Relaxed structures from a DFT study of these cases:
- solid Nb(C8H9S)5 (C8H9S has SMILES Cc1cccc(C)c1[S-]); molecular crystal, 2 formula units per primitive cell
- gaseous Nb(C8H9S)5 (C8H9S has SMILES Cc1cccc(C)c1[S-]); 2 formula units per primitive cell

They can include metastable forms, forms that only their symmetry keeps from distorting, and reference structures, such as a clean host or a free molecule. Many lattices were held, and may come from another functional.

The crystal (Nb(C8H9S)5), relaxed in rev-vdW-DF2 with the lattice free:
{"group": "P-1", "cell": {"a": 10.388, "b": 10.678, "c": 19.023, "alpha": 82.04, "beta": 82.78, "gamma": 62.35}, "sites": [["C", "2i", 0.0028, 0.3557, 0.8687], ["C", "2i", 0.0074, 0.5049, 0.1173], ["C", "2i", 0.0098, 0.2362, 0.268], ["C", "2i", 0.0131, 0.0972, 0.8444], ["C", "2i", 0.0193, 0.8177, 0.6], ["C", "2i", 0.065, 0.835, 0.0954], ["C", "2i", 0.0679, 0.7081, 0.0831], ["C", "2i", 0.0807, 0.2857, 0.8078], ["C", "2i", 0.0839, 0.7553, 0.6644], ["C", "2i", 0.0886, 0.1544, 0.7955], ["C", "2i", 0.1037, 0.8125, 0.5364], ["C", "2i", 0.1266, 0.6134, 0.3555], ["C", "2i", 0.1486, 0.4821, 0.3376], ["C", "2i", 0.1558, 0.8363, 0.3308], ["C", "2i", 0.1806, 0.0744, 0.734], ["C", "2i", 0.1935, 0.689, 0.3143], ["C", "2i", 0.2034, 0.4466, 0.5446], ["C", "2i", 0.2084, 0.217, 0.5231], ["C", "2i", 0.2341, 0.4276, 0.276], ["C", "2i", 0.2377, 0.6851, 0.6635], ["C", "2i", 0.2549, 0.7471, 0.5368], ["C", "2i", 0.2656, 0.0697, 0.5326], ["C", "2i", 0.2681, 0.2877, 0.5545], ["C", "2i", 0.2808, 0.0447, 0.0274], ["C", "2i", 0.2894, 0.6269, 0.2551], ["C", "2i", 0.2956, 0.9599, 0.9745], ["C", "2i", 0.3039, 0.4988, 0.2334], ["C", "2i", 0.325, 0.6837, 0.5999], ["C", "2i", 0.3529, 0.0833, 0.1409], ["C", "2i", 0.3744, 0.9918, 0.0829], ["C", "2i", 0.3803, 0.3879, 0.9686], ["C", "2i", 0.3847, 0.9903, 0.5735], ["C", "2i", 0.3869, 0.4414, 0.1652], ["C", "2i", 0.3891, 0.2047, 0.5954], ["C", "2i", 0.404, 0.8194, 0.977], ["C", "2i", 0.423, 0.0325, 0.3506], ["C", "2i", 0.4494, 0.0555, 0.6052], ["C", "2i", 0.4867, 0.8508, 0.0834], ["C", "2i", 0.4882, 0.6181, 0.5973], ["C", "2i", 0.4983, 0.2371, 0.9693], ["H", "2i", 0.0066, 0.6569, 0.7543], ["H", "2i", 0.0178, 0.996, 0.8354], ["H", "2i", 0.0178, 0.809, 0.7732], ["H", "2i", 0.0503, 0.4811, 0.0622], ["H", "2i", 0.0515, 0.8612, 0.4865], ["H", "2i", 0.0524, 0.6609, 0.4011], ["H", "2i", 0.0596, 0.8761, 0.3688], ["H", "2i", 0.0819, 0.4178, 0.153], ["H", "2i", 0.0959, 0.4241, 0.3704], ["H", "2i", 0.0992, 0.4957, 0.8736], ["H", "2i", 0.0996, 0.1285, 0.3996], ["H", "2i", 0.113, 0.4908, 0.5094], ["H", "2i", 0.1156, 0.2796, 0.4905], ["H", "2i", 0.1237, 0.8812, 0.0582], ["H", "2i", 0.1257, 0.1702, 0.2775], ["H", "2i", 0.1277, 0.6556, 0.0354], ["H", "2i", 0.131, 0.9099, 0.282], ["H", "2i", 0.1543, 0.1402, 0.6829], ["H", "2i", 0.1621, 0.4933, 0.5959], ["H", "2i", 0.1679, 0.9785, 0.7309], ["H", "2i", 0.1949, 0.1547, 0.0257], ["H", "2i", 0.2177, 0.0154, 0.5084], ["H", "2i", 0.2222, 0.0034, 0.9314], ["H", "2i", 0.2458, 0.3284, 0.2596], ["H", "2i", 0.2466, 0.8403, 0.3532], ["H", "2i", 0.2629, 0.1902, 0.1301], ["H", "2i", 0.2713, 0.3919, 0.9747], ["H", "2i", 0.2839, 0.483, 0.5209], ["H", "2i", 0.2968, 0.0411, 0.74], ["H", "2i", 0.3218, 0.7447, 0.4871], ["H", "2i", 0.3266, 0.0365, 0.1928], ["H", "2i", 0.3325, 0.0056, 0.3673], ["H", "2i", 0.3556, 0.3647, 0.1492], ["H", "2i", 0.3655, 0.5278, 0.1223], ["H", "2i", 0.3837, 0.1463, 0.3551], ["H", "2i", 0.3852, 0.4497, 0.9177], ["H", "2i", 0.3897, 0.4409, 0.0119], ["H", "2i", 0.4143, 0.7522, 0.936], ["H", "2i", 0.4299, 0.8749, 0.5809], ["H", "2i", 0.4523, 0.0124, 0.2939], ["H", "2i", 0.4524, 0.093, 0.1461], ["H", "2i", 0.4621, 0.4984, 0.403], ["H", "2i", 0.4695, 0.3409, 0.4515], ["H", "2i", 0.4732, 0.3613, 0.3563], ["H", "2i", 0.4945, 0.6136, 0.8295], ["Nb", "2i", 0.396, 0.3613, 0.7477], ["S", "2i", 0.166, 0.3641, 0.743], ["S", "2i", 0.3217, 0.6096, 0.7459], ["S", "2i", 0.3752, 0.7205, 0.201], ["S", "2i", 0.3781, 0.2111, 0.854], ["S", "2i", 0.4752, 0.2903, 0.6305]]}

A free molecule (40 C, 45 H, 1 Nb and 5 S atoms), relaxed in rev-vdW-DF2:
91
pbc="F F F"
H 5.664 4.012 1.917
H -3.392 -3.522 -5.011
H 5.153 -3.914 -3.094
H -5.29 -2.595 3.586
H -3 5.692 2.552
H 4.791 2.295 3.491
H 5.188 3.815 -0.518
H -2.376 -1.301 -5.471
H -3.887 -4.202 -2.67
H 3.858 -2.238 -4.398
H 4.293 -4.712 -0.901
H -3.191 -3.915 3.381
H -5.246 -0.133 3.235
H -3.592 5.019 0.231
H -0.832 4.968 3.535
H 3.666 0.332 3.951
H 3.599 -0.869 2.63
H 2.17 0.089 3.012
H 2.698 2.075 -2.071
H 4.022 0.903 -2.146
H 4.361 2.649 -2.348
H -2.461 1.432 -3.594
H -1.358 0.67 -4.763
H -0.867 0.887 -3.057
H -4.038 -2.088 0.161
H -2.48 -2.916 0.173
H -3.936 -3.79 -0.375
H 0.474 -1.372 -3.922
H 1.469 -0.095 -3.206
H 2 -0.879 -4.719
H 1.033 -4.419 0.317
H 1.964 -3.129 1.097
H 2.724 -4.719 0.805
H -0.893 -4.08 3.032
H 0.107 -2.639 3.381
H -0.348 -3.004 1.715
H -2.858 1.715 1.595
H -2.401 1.934 3.284
H -4.128 1.862 2.835
H -2.369 2.421 -1.577
H -1.353 3.737 -2.184
H -3.073 4.045 -1.805
H 1.923 3.615 1.741
H 1.106 2.353 2.666
H 1.259 3.985 3.36
S 2.464 -0.235 -0.03
S -2.184 -0.071 -0.709
S 0.22 -1.968 -1.112
S -0.416 0.016 2.382
S 0.555 2.426 -0.428
C 5.043 3.193 1.545
C -3.164 -2.845 -4.186
C 4.209 -3.529 -2.704
C -4.351 -2.095 3.337
C -2.324 5.056 1.977
C 4.548 2.236 2.427
C 4.768 3.087 0.182
C -2.594 -1.6 -4.442
C -3.443 -3.224 -2.875
C 3.482 -2.59 -3.433
C 3.726 -3.976 -1.477
C -3.176 -2.834 3.224
C -4.327 -0.716 3.137
C -2.657 4.674 0.681
C -1.113 4.644 2.529
C 3.423 1.125 0.601
C -2.571 -1.12 -2.081
C 1.799 -2.539 -1.703
C -1.963 -0.821 2.698
C -0.608 3.406 0.518
C 3.74 1.184 1.976
C 3.975 2.05 -0.317
C -2.294 -0.71 -3.404
C -3.154 -2.377 -1.8
C 2.271 -2.082 -2.953
C 2.52 -3.493 -0.954
C -1.961 -2.215 2.904
C -3.137 -0.048 2.821
C -1.808 3.857 -0.076
C -0.23 3.825 1.817
C 3.269 0.135 2.945
C 3.754 1.915 -1.799
C -1.71 0.636 -3.722
C -3.423 -2.817 -0.39
C 1.516 -1.056 -3.748
C 2.037 -3.97 0.387
C -0.711 -3.032 2.756
C -3.134 1.441 2.627
C -2.173 3.501 -1.486
C 1.082 3.429 2.428
Nb 0.073 0.15 0.076

A free molecule (40 C, 45 H, 1 Nb and 5 S atoms), relaxed in rev-vdW-DF2:
91
pbc="F F F"
H 5.521 4.179 1.699
H -3.776 -4.597 -3.828
H 5.194 -3.752 -3.22
H -4.548 -2.362 4.588
H -3.029 5.941 1.58
H 4.559 2.647 3.408
H 5.2 3.691 -0.72
H -3.055 -2.444 -4.838
H -3.798 -4.86 -1.353
H 3.918 -2.016 -4.463
H 4.283 -4.679 -1.1
H -2.275 -3.337 4.331
H -5.02 -0.069 3.748
H -0.717 5.538 2.406
H -3.823 4.789 -0.479
H 3.448 0.716 4.02
H 3.432 -0.615 2.828
H 1.991 0.387 3.042
H 2.817 1.829 -2.215
H 4.078 0.597 -2.066
H 4.521 2.291 -2.442
H -3.07 0.568 -3.521
H -2.073 -0.344 -4.676
H -1.373 0.239 -3.137
H -3.642 -2.282 1.061
H -2.039 -3.001 0.903
H -3.483 -4.044 0.8
H 0.529 -1.236 -4.057
H 1.433 0.038 -3.234
H 2.068 -0.647 -4.753
H 0.961 -4.372 0.085
H 1.997 -3.235 0.963
H 2.629 -4.844 0.523
H -0.05 -3.217 3.637
H 0.699 -1.594 3.625
H 0.161 -2.322 2.108
H -3.147 1.745 1.447
H -2.664 2.406 3.011
H -4.363 1.93 2.739
H 1.922 3.956 0.604
H 1.279 2.917 1.874
H 1.407 4.665 2.162
H -2.669 1.95 -1.845
H -1.772 3.101 -2.846
H -3.45 3.474 -2.351
S 2.461 -0.302 0.066
S -2.226 -0.321 -0.467
S 0.22 -1.928 -1.226
S -0.462 0.693 2.17
S 0.396 2.311 -1.131
C 4.926 3.317 1.389
C -3.476 -3.766 -3.186
C 4.24 -3.391 -2.83
C -3.756 -1.782 4.108
C -2.375 5.24 1.056
C 4.38 2.465 2.345
C 4.736 3.049 0.034
C -3.072 -2.559 -3.751
C -3.491 -3.911 -1.801
C 3.526 -2.415 -3.524
C 3.729 -3.909 -1.643
C -2.482 -2.327 3.967
C -4.021 -0.498 3.637
C -1.082 5.009 1.522
C -2.82 4.592 -0.092
C 3.369 1.137 0.596
C -2.701 -1.641 -1.549
C 1.811 -2.455 -1.825
C -1.742 -0.308 2.89
C -0.712 3.429 -0.263
C 3.607 1.358 1.972
C 3.973 1.956 -0.388
C -2.683 -1.477 -2.953
C -3.105 -2.863 -0.96
C 2.303 -1.936 -3.043
C 2.513 -3.456 -1.119
C -1.45 -1.605 3.356
C -3.023 0.269 3.024
C -0.224 4.112 0.876
C -2 3.688 -0.779
C 3.093 0.416 3.024
C 3.843 1.654 -1.855
C -2.272 -0.188 -3.606
C -3.074 -3.061 0.527
C 1.547 -0.892 -3.816
C 1.998 -4.012 0.18
C -0.091 -2.219 3.179
C -3.319 1.659 2.533
C 1.166 3.907 1.403
C -2.502 3.024 -2.024
Nb 0.111 0.211 -0.074
